Relaxed structures from a DFT study of these cases:
- an O vacancy with added S near the interface of amorphous Al2O3 on amorphous InGaZnO4
- an O vacancy near the interface of amorphous Al2O3 on amorphous InGaZnO4

They can include metastable forms and reference structures, such as a clean host or a free molecule. Learned potentials proposed many of the starting structures, and made any amorphous part.

A periodic cell (Al52Ga20In20O157SZn20, charge +3, net moment 1 μB), relaxed in r2SCAN:
270
Lattice="11 0 0 0 11 0 0 0 25.6374" pbc="T T T"
O 0.227 9.91 0.202
Ga 8.279 3.674 0.319
O 7.528 9.46 0.28
O 5.503 7.138 0.368
In 2.527 3.951 0.5
Zn 3.548 0.548 0.706
Zn 6.947 0.246 0.779
Ga 5.653 5.311 1.002
O 8.865 5.308 1.002
In 10.87 6.131 1.131
In 3.488 7.492 1.135
O 1.337 7.723 1.132
In 9.385 9.092 1.061
O 5.931 3.289 1.17
O 3.808 5.359 1.363
O 9.13 2.646 1.62
O 0.41 0.952 1.738
O 3.137 2.219 1.673
Zn 0.03 2.897 1.705
O 3.269 9.879 1.687
Zn 1.395 9.678 1.814
O 0.902 4.549 2.153
O 5.76 0.341 2.413
O 8.691 10.664 2.389
O 9.608 7.516 2.506
Ga 5.713 2.182 2.558
O 6.36 5.688 2.766
Zn 8.378 5.82 2.866
Ga 10.271 0.345 3.031
O 4.288 7.751 3.086
O 0.293 9.752 3.443
Ga 2.835 2.097 3.463
Zn 8.833 2.948 3.497
In 4.192 9.948 3.553
O 7.106 2.212 3.788
O 1.07 6.78 3.755
O 4.57 2.795 3.898
Zn 4.952 4.812 3.876
Ga 10.686 7.978 3.945
Ga 1.318 4.94 3.963
In 7.298 10.998 4.109
O 1.506 3.061 4.199
O 9.366 4.646 4.181
Zn 2.897 7.168 4.342
In 6.032 7.423 4.281
O 2.889 0.521 4.432
O 10.033 1.511 4.426
O 3.187 5.223 4.58
O 5.932 9.491 4.561
O 7.918 7.002 4.983
Zn 1.43 10.157 5.003
O 2.915 8.942 5.109
Ga 5.847 2.602 5.428
O 6.208 4.43 5.443
O 8.704 10.091 5.384
Zn 0.172 2.938 5.58
O 10.658 8.21 5.744
O 6.695 1.063 5.939
O 0.872 4.947 5.949
In 8.336 5.106 5.903
O 4.981 6.942 6.078
In 9.687 0.578 6.383
Zn 2.95 1.022 6.477
In 2.832 4.203 6.457
In 8.654 8.32 6.549
O 4.283 2.528 6.575
Zn 0.329 6.633 6.705
O 0.692 10.818 6.66
In 3.9 8.473 6.908
O 1.645 2.471 6.989
O 9.805 2.652 6.974
Zn 5.714 5.518 7.242
O 9.426 6.414 7.348
O 4.171 10.627 7.291
O 1.775 7.83 7.575
In 6.398 10.955 7.629
O 7.471 4.486 7.724
O 7.035 8.954 7.76
Ga 0.787 9.406 7.832
O 8.464 0.518 8.127
O 4.112 4.64 8.103
In 8.137 2.644 8.469
Ga 4.494 2.78 8.493
O 6.134 1.932 8.629
In 0.301 2.929 8.567
O 10.103 9.193 8.619
Zn 8.572 5.599 8.94
O 4.219 8.536 9.015
O 6.028 6.271 9.13
Ga 3.892 10.469 9.172
O 1.974 9.951 9.262
O 3.425 1.382 9.422
O 9.582 3.913 9.522
Zn 2.362 7.913 9.553
In 6.334 8.287 9.604
O 1.92 3.705 9.669
O 10.858 1.3 9.799
O 5.677 10.51 9.915
In 9.294 10.968 9.983
Ga 4.769 5.34 10.067
Ga 9.999 8.01 10.068
Zn 1.547 0.545 10.172
O 0.585 7.138 10.213
O 8.383 7.117 10.199
O 4.711 3.493 10.378
Zn 6.149 1.45 10.57
O 8.096 1.647 10.605
O 3.255 6.436 10.583
In 1.365 5.348 10.756
Ga 3.072 2.763 10.924
O 9.845 9.411 11.339
In 9.437 2.973 11.521
O 2.076 1.443 11.782
O 5.486 5.947 11.845
Zn 7.567 6.297 11.832
O 3.344 9.263 11.818
O 0.189 4.002 11.871
Ga 4.269 7.506 11.884
O 5.922 8.501 11.944
Zn 5.064 10.312 12.106
O 5.16 1.215 12.215
O 8.205 4.518 12.324
O 2.792 4.196 12.355
O 10.086 1.275 12.825
Ga 0.888 1.065 13.126
Ga 9.823 8.793 13.075
Al 1.308 3.825 13.165
Zn 4.297 5.079 13.224
O 8.309 7.655 13.22
Ga 2.296 9.021 13.312
O 0.599 8.052 13.374
O 3.385 7.175 13.471
Ga 5.789 1.939 13.734
Ga 6.71 8.443 13.738
O 5.599 3.775 13.761
Al 7.342 4.066 13.75
O 7.652 2.314 14.029
O 0.591 5.281 14.048
O 6.294 10.207 14.031
O 1.438 10.585 13.98
O 1.214 2.506 14.25
O 9.525 9.825 14.557
In 9.099 0.909 14.696
Al 0.746 6.959 14.742
S 10.339 4.533 14.798
O 7.427 5.421 14.915
O 3.078 9.122 15.075
O 5.768 7.559 15.196
O 4.238 5.642 15.329
Al 3.771 7.473 15.302
O 5.182 1.364 15.414
O 2.091 6.646 15.739
O 10.301 7.188 15.662
Al 6.109 10.841 15.663
Al 5.893 5.627 15.841
Al 1.925 10.319 15.757
Al 8.744 6.286 15.894
O 2.897 3.408 15.963
Al 1.208 2.446 16.075
Al 9.809 8.89 16.068
O 7.762 0.135 16.236
O 10.321 1.844 16.188
O 0.129 4.152 16.161
Al 2.826 5.117 16.248
O 8.208 8.042 16.301
O 2.084 0.954 16.356
Al 4.457 2.644 16.48
O 0.434 9.557 16.454
O 5.648 3.986 16.73
O 5.497 9.632 16.753
Al 6.547 8.132 16.93
Al 9.526 3.213 17.024
O 8.754 4.864 17.033
O 7.849 2.576 17.317
O 3.98 7.586 17.341
O 6.591 6.273 17.378
O 2.688 10.063 17.646
Al 7.141 4.16 17.667
Al 7.789 0.911 17.837
Al 4.201 9.258 17.882
O 4.141 1.855 18.007
O 2.615 5.195 17.981
O 1.3 2.591 18.066
Al 2.515 0.942 18.21
Al 0.964 9.45 18.187
Al 2.87 6.863 18.543
O 1.381 7.77 18.582
O 6.347 0.381 18.662
O 9.296 0.622 18.728
O 9.955 3.234 18.719
O 6.796 8.424 18.694
O 10.209 8.939 18.659
Al 1.307 4.267 18.78
O 0.851 0.161 18.862
Al 10.792 1.691 18.939
O 0.054 5.489 18.857
Al 7.187 6.707 19.132
O 7.443 4.584 19.348
O 8.935 6.644 19.273
Al 10.691 7.235 19.265
Al 9.383 4.858 19.37
Al 5.008 1.353 19.554
O 4.535 9.337 19.608
Al 9.444 10.139 19.709
Al 6.312 9.822 19.852
O 3.238 0.732 19.973
O 3.514 6.663 20.167
O 1.933 4.159 20.445
O 5.992 6.262 20.359
O 5.91 2.703 20.45
O 7.947 10.108 20.529
O 0.451 1.841 20.586
O 1.935 9.585 20.739
Al 0.992 0.098 20.78
Al 6.146 4.5 20.794
O 5.569 0.263 20.956
O 0.085 7.298 20.994
Al 3.681 10.2 21.025
O 9.763 4.622 21.066
O 10.403 10.353 21.122
Al 2.957 5.393 21.235
Al 4.966 7.452 21.225
O 6.233 8.697 21.488
Al 1.302 2.94 21.591
O 4.386 4.463 21.73
Al 6.586 1.587 21.794
Al 1.593 8.091 21.782
Al 0.04 5.708 21.944
O 3.582 8.452 22.017
O 8.213 2.318 22.236
Al 7.587 9.592 22.181
O 7.14 4.805 22.303
O 1.835 6.267 22.264
Al 8.797 4.137 22.474
O 1.037 0.314 22.574
O 2.666 2.364 22.563
O 0.503 3.987 22.707
O 3.857 10.894 22.809
Al 10.579 10.187 22.913
Al 4.13 3.229 22.957
O 5.053 6.704 23.03
O 9.046 9.037 23.023
O 7.078 0.11 23.065
O 5.564 2.214 23.156
O 9.742 5.892 23.172
O 0.714 8.765 23.272
Al 2.465 0.77 23.367
Al 6.475 5.809 23.614
Al 4.112 8.105 23.662
Al 8.618 1.617 23.841
Al 9.224 7.424 23.803
Al 5.372 10.97 23.755
O 9.984 0.519 24.172
O 9.291 3.482 24.197
O 7.497 7.175 24.161
O 5.379 9.229 24.242
Al 0.056 3.926 24.377
O 4.042 3.458 24.7
O 2.814 8.067 24.794
O 2.128 0.516 25.025
O 6.52 4.628 24.966
Al 1.005 8.37 25.021
Al 5.713 2.677 25.05
O 7.491 1.971 25.198
O 0.962 5.171 25.204
Al 6.526 8.268 25.182
O 5.212 0.84 25.315
O 10.211 7.654 25.255
O 0.595 2.584 25.375
Al 0.414 0.752 25.512

A periodic cell (Al52Ga20In20O157SZn20, charge +3, net moment 1 μB), relaxed in r2SCAN:
270
Lattice="11 0 0 0 11 0 0 0 25.6374" pbc="T T T"
O 7.536 9.471 0.23
O 0.243 9.913 0.217
Ga 8.278 3.728 0.305
In 2.552 3.966 0.505
Zn 6.949 0.251 0.725
Zn 3.533 0.556 0.703
O 5.662 7.183 0.659
In 9.379 9.089 1.039
Ga 5.678 5.302 1.065
O 8.939 5.32 1.057
In 10.913 6.139 1.131
In 3.546 7.504 1.11
O 1.367 7.721 1.148
O 5.844 3.244 1.174
O 3.826 5.377 1.365
O 9.092 2.665 1.609
Zn 0 2.916 1.649
O 0.396 0.977 1.732
O 3.104 2.211 1.682
O 3.282 9.888 1.697
Zn 1.411 9.653 1.816
O 0.918 4.529 2.167
O 5.793 0.315 2.406
O 8.721 10.639 2.414
O 9.62 7.54 2.524
Ga 5.734 2.154 2.572
O 6.391 5.601 2.852
Zn 8.425 5.821 2.902
Ga 10.296 0.342 3.036
O 4.28 7.741 3.111
Ga 2.846 2.081 3.469
Zn 8.838 2.938 3.49
O 0.329 9.758 3.461
In 4.216 9.929 3.553
O 7.119 2.185 3.814
O 1.059 6.758 3.787
O 4.589 2.756 3.924
Zn 4.97 4.765 3.936
Ga 1.33 4.919 3.973
Ga 10.699 7.993 3.953
In 7.323 10.963 4.101
O 9.382 4.609 4.231
O 1.555 3.055 4.259
Zn 2.886 7.161 4.331
In 6.038 7.389 4.269
O 2.915 0.506 4.445
O 10.046 1.5 4.446
O 3.202 5.217 4.599
O 5.956 9.46 4.559
O 7.924 6.971 4.999
Zn 1.461 10.167 5.011
O 2.926 8.928 5.126
O 8.713 10.069 5.412
Ga 5.874 2.55 5.452
O 6.225 4.38 5.514
Zn 0.173 2.924 5.596
O 10.665 8.197 5.76
In 8.333 5.08 5.934
O 6.743 1.022 5.963
O 0.885 4.918 5.975
O 5.023 6.924 6.099
In 9.686 0.564 6.402
In 2.848 4.158 6.446
Zn 2.985 0.996 6.491
O 4.312 2.488 6.598
In 8.662 8.291 6.557
Zn 0.343 6.61 6.695
O 0.689 10.799 6.663
In 3.917 8.444 6.909
O 1.669 2.438 7.011
O 9.83 2.627 7.022
Zn 5.717 5.49 7.28
O 4.199 10.592 7.286
O 9.444 6.393 7.361
O 1.785 7.803 7.568
In 6.44 10.925 7.66
O 7.515 4.468 7.784
O 7.073 8.915 7.791
Ga 0.792 9.377 7.817
O 4.096 4.616 8.098
O 8.505 0.49 8.179
In 8.179 2.627 8.53
Ga 4.529 2.768 8.513
O 6.176 1.926 8.643
In 0.347 2.901 8.59
O 10.125 9.176 8.637
Zn 8.624 5.583 8.97
O 4.226 8.508 9.023
O 6.013 6.253 9.156
O 1.995 9.915 9.23
Ga 3.924 10.44 9.166
O 3.468 1.347 9.431
Zn 2.358 7.879 9.543
O 9.652 3.906 9.587
In 6.329 8.265 9.628
O 10.927 1.267 9.807
O 1.892 3.676 9.76
O 5.746 10.486 9.834
In 9.357 10.977 10.037
Ga 4.768 5.328 10.116
Ga 10.014 7.985 10.072
Zn 1.606 0.486 10.182
O 0.585 7.087 10.193
O 8.395 7.092 10.218
O 4.728 3.484 10.362
Zn 6.201 1.379 10.571
O 8.149 1.661 10.623
O 3.244 6.425 10.612
In 1.387 5.333 10.861
Ga 3.109 2.718 10.968
O 9.856 9.384 11.344
In 9.495 3.018 11.59
O 2.118 1.362 11.787
O 3.301 9.286 11.801
O 5.471 5.966 11.873
Zn 7.567 6.275 11.878
Ga 4.256 7.531 11.892
O 5.893 8.54 11.91
O 0.19 4.181 12.117
O 5.147 1.232 12.18
O 2.87 4.067 12.347
Zn 4.958 10.328 12.252
O 8.217 4.512 12.389
O 10.073 1.262 12.774
Ga 0.879 1.045 13.091
Ga 9.837 8.733 13.085
O 8.264 7.68 13.177
Al 1.421 3.905 13.336
Zn 4.287 5.076 13.258
Ga 2.256 8.959 13.32
O 0.552 7.924 13.42
O 3.372 7.275 13.48
Ga 5.777 1.977 13.7
Ga 6.688 8.469 13.722
O 5.638 3.811 13.798
Al 7.395 4.056 13.852
O 1.335 10.518 13.934
O 7.637 2.268 13.99
O 6.215 10.225 14.006
O 1.101 2.466 14.238
O 1.55 5.265 14.386
O 9.497 9.807 14.524
In 9.114 0.908 14.696
S 10.095 4.326 14.769
Al 0.743 6.799 14.812
O 7.41 5.459 14.973
O 3.167 9.258 15.021
O 5.76 7.614 15.186
O 4.169 5.704 15.287
Al 3.753 7.57 15.328
O 5.157 1.421 15.378
Al 6.062 10.898 15.637
O 10.205 7.076 15.663
Al 1.906 10.313 15.702
Al 5.821 5.664 15.841
O 2.873 3.386 15.867
Al 2.579 5.149 15.918
O 2.078 6.991 15.945
Al 9.818 8.857 16.018
Al 1.203 2.413 16.059
O 0.027 4.122 16.111
Al 8.56 6.374 16.116
O 7.723 0.17 16.197
O 10.331 1.762 16.242
O 2.091 0.93 16.314
O 8.183 8.165 16.337
Al 4.419 2.716 16.44
O 0.415 9.557 16.408
O 5.623 4.05 16.742
O 5.474 9.718 16.772
Al 9.521 3.23 16.942
Al 6.499 8.213 16.929
O 8.743 4.902 17.146
O 7.837 2.594 17.282
O 6.669 6.355 17.312
O 4.076 7.63 17.308
Al 7.12 4.15 17.68
O 2.469 5.17 17.726
O 2.668 10.067 17.653
Al 7.791 0.925 17.803
Al 4.178 9.286 17.88
O 4.146 1.889 17.958
O 1.302 2.57 18.013
Al 0.913 9.482 18.138
Al 2.51 0.962 18.165
Al 2.732 6.846 18.229
O 1.327 7.827 18.561
O 10.168 8.978 18.639
O 6.354 0.412 18.663
O 9.271 0.644 18.735
O 9.975 3.256 18.657
Al 1.269 4.275 18.684
O 6.742 8.458 18.708
O 0.044 5.532 18.845
O 0.841 0.159 18.856
Al 10.785 1.699 18.892
Al 7.166 6.728 19.131
O 8.913 6.687 19.239
O 7.376 4.648 19.347
Al 9.369 4.888 19.287
Al 10.669 7.281 19.255
Al 5.014 1.434 19.508
O 4.51 9.282 19.646
Al 9.43 10.165 19.714
Al 6.327 9.891 19.848
O 3.245 0.789 19.909
O 3.426 6.667 19.883
O 1.945 4.154 20.336
O 5.911 6.336 20.326
O 0.457 1.855 20.546
O 5.904 2.735 20.455
O 7.938 10.135 20.556
Al 4.801 7.696 20.735
Al 0.978 0.116 20.78
Al 6.088 4.568 20.809
O 2.016 9.655 20.832
O 5.494 0.29 20.911
O 9.72 4.652 21.006
O 0.048 7.361 20.984
Al 3.714 10.371 21.001
Al 2.946 5.454 21.063
O 10.414 10.343 21.116
Al 1.33 2.967 21.527
O 6.164 8.716 21.455
O 4.354 4.544 21.658
Al 6.538 1.603 21.835
Al 1.604 8.096 21.77
Al 0.016 5.723 21.874
O 3.583 8.197 21.996
O 1.805 6.239 22.144
Al 7.535 9.565 22.185
O 8.203 2.3 22.253
O 7.132 4.826 22.305
Al 8.789 4.134 22.425
O 2.696 2.4 22.53
O 1.01 0.373 22.578
O 0.477 3.978 22.645
O 3.834 10.864 22.8
Al 10.571 10.195 22.908
O 6.945 0.069 23.029
Al 4.122 3.35 22.953
O 9.024 9.043 23.014
O 5.575 2.361 23.149
O 9.763 5.895 23.15
O 0.717 8.778 23.269
Al 2.462 0.81 23.351
O 4.977 6.411 23.605
Al 4.116 7.893 23.641
Al 6.537 5.746 23.711
Al 9.248 7.429 23.79
Al 5.32 10.809 23.788
Al 8.665 1.683 23.873
O 9.974 0.515 24.186
O 9.294 3.499 24.185
O 7.541 7.148 24.196
O 5.343 9.096 24.247
Al 0.074 3.942 24.331
O 4.04 3.47 24.714
O 2.815 8.065 24.792
O 2.131 0.534 25.011
Al 5.698 2.636 25.037
Al 1.024 8.378 25.017
O 6.673 4.59 25.085
O 7.485 1.939 25.199
O 0.983 5.162 25.196
O 10.238 7.656 25.249
Al 6.531 8.208 25.212
O 5.183 0.798 25.271
O 0.572 2.588 25.346
Al 0.416 0.755 25.503

A periodic cell (Al52Ga20In20O157SZn20, charge +2, net moment 2 μB), relaxed in r2SCAN:
270
Lattice="11 0 0 0 11 0 0 0 25.6374" pbc="T T T"
O 7.574 9.483 0.246
O 0.283 9.924 0.245
Ga 8.298 3.749 0.327
In 2.582 3.967 0.509
O 5.691 7.182 0.645
Zn 6.981 0.262 0.736
Zn 3.573 0.559 0.722
Ga 5.702 5.306 1.075
O 8.965 5.336 1.087
In 3.58 7.52 1.109
In 9.416 9.105 1.064
O 5.879 3.253 1.181
In 10.944 6.157 1.187
O 1.398 7.73 1.166
O 3.85 5.386 1.365
O 9.108 2.673 1.619
O 3.334 9.847 1.65
O 3.116 2.228 1.67
Zn 0.012 2.917 1.665
O 0.423 0.985 1.756
Zn 1.458 9.665 1.846
O 0.932 4.514 2.2
O 5.816 0.322 2.391
O 8.757 10.648 2.439
Ga 5.77 2.158 2.583
O 9.637 7.564 2.552
O 6.404 5.598 2.861
Zn 8.443 5.84 2.933
Ga 10.331 0.345 3.068
O 4.302 7.728 3.108
Ga 2.848 2.076 3.462
Zn 8.845 2.931 3.503
O 0.363 9.766 3.486
In 4.259 9.926 3.529
O 7.143 2.163 3.827
O 1.039 6.754 3.766
O 4.591 2.759 3.904
Zn 4.957 4.768 3.942
Ga 1.332 4.913 3.994
Ga 10.719 8.021 3.988
In 7.348 10.974 4.124
O 9.375 4.601 4.25
O 2.943 0.452 4.28
O 1.607 3.052 4.337
Zn 2.867 7.165 4.284
In 6.05 7.373 4.273
O 10.079 1.508 4.472
O 6.006 9.438 4.517
O 3.194 5.236 4.613
O 7.94 6.96 4.996
Zn 1.563 10.253 4.99
O 2.932 8.903 5.106
Ga 5.761 2.52 5.474
O 6.178 4.337 5.508
O 8.74 10.106 5.455
Zn 0.133 2.967 5.624
O 10.659 8.203 5.798
O 6.618 0.988 5.947
O 0.848 4.931 5.947
In 8.29 5.053 5.936
O 5.06 6.9 6.108
In 2.798 4.135 6.443
In 9.742 0.587 6.45
O 4.192 2.447 6.601
In 8.646 8.299 6.572
Zn 0.28 6.577 6.718
O 0.786 10.815 6.679
Zn 2.796 0.992 6.938
In 3.885 8.376 6.889
O 9.747 2.667 7.02
O 1.533 2.523 7.109
Zn 5.678 5.457 7.299
O 4.157 10.494 7.269
O 9.391 6.373 7.378
O 1.763 7.734 7.542
In 6.357 10.892 7.643
O 7.43 4.465 7.762
O 7.028 8.893 7.787
Ga 0.774 9.316 7.764
O 8.42 0.485 8.13
O 4.062 4.593 8.102
In 8.087 2.61 8.491
Ga 4.432 2.742 8.537
O 10.079 9.15 8.543
O 6.087 1.912 8.659
In 0.24 3.053 8.698
Zn 8.513 5.568 8.979
O 4.182 8.415 9.011
O 3.316 1.242 9.14
O 5.948 6.184 9.214
O 1.936 9.82 9.237
Ga 3.864 10.328 9.157
Zn 2.284 7.776 9.51
O 10.889 1.204 9.588
O 9.461 3.886 9.595
In 6.276 8.214 9.61
O 1.845 3.892 9.744
O 5.665 10.438 9.837
Zn 1.577 0.517 10.035
Ga 9.927 7.982 10.003
In 9.311 10.976 9.962
Ga 4.638 5.287 10.127
O 0.463 7.048 10.153
O 8.296 7.117 10.179
O 4.545 3.419 10.394
Zn 6.119 1.332 10.562
O 8.071 1.586 10.609
O 3.149 6.416 10.65
Ga 2.859 2.897 11.029
In 1.229 5.42 11.124
O 9.725 9.392 11.25
In 9.303 2.936 11.632
O 2.142 1.321 11.665
O 0.218 3.608 11.781
Zn 7.431 6.314 11.834
O 3.328 9.274 11.822
O 5.366 5.896 11.894
Ga 4.203 7.482 11.907
O 5.872 8.462 11.936
O 5.185 1.161 12.215
O 8.07 4.54 12.296
Zn 4.991 10.275 12.26
O 2.703 4.11 12.474
O 10.096 1.17 12.777
Ga 0.931 1.092 13.036
Ga 9.748 8.828 13.008
O 8.236 7.682 13.162
Al 1.076 3.87 13.284
Zn 4.191 5.021 13.344
O 0.764 5.581 13.334
O 0.515 8.194 13.325
Ga 2.253 9.035 13.315
O 3.318 7.216 13.485
Ga 5.779 1.968 13.702
O 5.614 3.794 13.829
Al 7.371 4.094 13.838
Ga 6.645 8.409 13.759
O 7.658 2.283 13.889
O 1.453 10.628 13.951
O 6.231 10.17 14.061
O 1.309 2.448 14.214
S 9.884 3.986 14.508
Al 0.637 6.841 14.489
O 9.455 9.85 14.494
In 9.14 0.948 14.681
O 7.366 5.471 14.99
O 3.052 9.135 15.082
O 5.73 7.561 15.229
Al 3.611 7.437 15.329
O 5.239 1.4 15.399
O 4.098 5.639 15.39
O 10.166 7.106 15.415
O 1.912 6.663 15.654
Al 1.902 10.337 15.713
Al 6.124 10.877 15.68
O 3.021 3.367 15.905
Al 5.78 5.666 15.889
Al 9.829 8.852 15.918
Al 1.357 2.475 16.032
Al 8.624 6.375 15.964
O 10.428 1.944 16.114
O 7.782 0.243 16.211
Al 2.463 5.026 16.173
O 2.116 0.934 16.346
O 0.642 4.197 16.322
O 8.215 8.137 16.326
O 0.39 9.572 16.409
Al 4.546 2.704 16.468
O 5.735 4.026 16.764
O 5.497 9.682 16.796
Al 9.8 3.495 16.862
Al 6.542 8.183 16.934
O 8.885 5.068 17.154
O 8.078 2.73 17.258
O 3.9 7.606 17.29
O 6.628 6.343 17.375
Al 7.263 4.241 17.64
O 2.674 10.083 17.669
Al 7.891 1.068 17.788
O 2.53 5.184 17.924
Al 4.158 9.251 17.863
O 4.229 1.863 17.964
O 1.441 2.505 18.126
Al 0.917 9.511 18.144
Al 2.564 0.98 18.192
Al 2.737 6.845 18.416
O 6.463 0.483 18.644
O 10.233 3.402 18.62
O 1.345 7.867 18.58
O 9.354 0.754 18.741
Al 1.149 4.268 18.67
O 6.784 8.471 18.702
O 10.193 9.029 18.696
O 0.864 0.154 18.911
Al 10.892 1.749 18.921
O 0.061 5.66 18.902
Al 7.197 6.754 19.158
O 7.472 4.661 19.345
Al 9.416 4.984 19.336
Al 10.677 7.362 19.332
O 8.923 6.76 19.389
Al 5.08 1.44 19.508
O 4.552 9.275 19.631
Al 9.48 10.26 19.723
Al 6.379 9.916 19.811
O 3.303 0.79 19.927
O 3.459 6.711 20.01
O 5.94 6.33 20.334
O 1.875 4.213 20.376
O 5.967 2.742 20.466
O 7.979 10.184 20.542
O 0.465 1.862 20.606
Al 1.006 0.124 20.814
Al 6.138 4.568 20.807
Al 4.862 7.71 20.787
O 5.553 0.285 20.893
O 2.047 9.668 20.864
O 9.784 4.646 21.033
O 0.113 7.39 21.048
Al 3.754 10.364 21.009
Al 2.956 5.437 21.111
O 10.431 10.375 21.156
O 6.237 8.719 21.446
Al 1.341 2.993 21.557
O 4.382 4.524 21.652
Al 6.591 1.607 21.84
Al 1.657 8.121 21.82
Al 0.079 5.735 21.907
O 3.647 8.286 22.027
O 1.866 6.265 22.219
Al 7.591 9.588 22.168
O 8.251 2.313 22.274
O 7.174 4.835 22.31
Al 8.835 4.154 22.446
O 2.718 2.414 22.542
O 1.047 0.375 22.613
O 0.516 3.999 22.7
O 3.885 10.902 22.804
Al 10.605 10.21 22.94
O 6.985 0.077 23.028
Al 4.159 3.341 22.952
O 9.058 9.057 23.03
O 5.616 2.361 23.152
O 9.797 5.909 23.164
O 0.751 8.799 23.307
Al 2.502 0.824 23.367
O 5.019 6.436 23.557
Al 6.572 5.76 23.712
Al 4.157 7.915 23.661
Al 9.285 7.444 23.806
Al 5.362 10.826 23.795
Al 8.707 1.702 23.896
O 10.007 0.528 24.217
O 9.322 3.519 24.214
O 7.577 7.157 24.208
O 5.38 9.115 24.268
Al 0.098 3.961 24.375
O 4.079 3.482 24.712
O 2.844 8.056 24.797
O 2.17 0.551 25.028
Al 5.731 2.644 25.043
Al 1.054 8.384 25.046
O 6.7 4.604 25.089
O 7.515 1.949 25.208
O 1.004 5.178 25.244
Al 6.574 8.223 25.223
O 5.216 0.812 25.276
O 10.266 7.667 25.273
O 0.6 2.598 25.37
Al 0.456 0.763 25.526
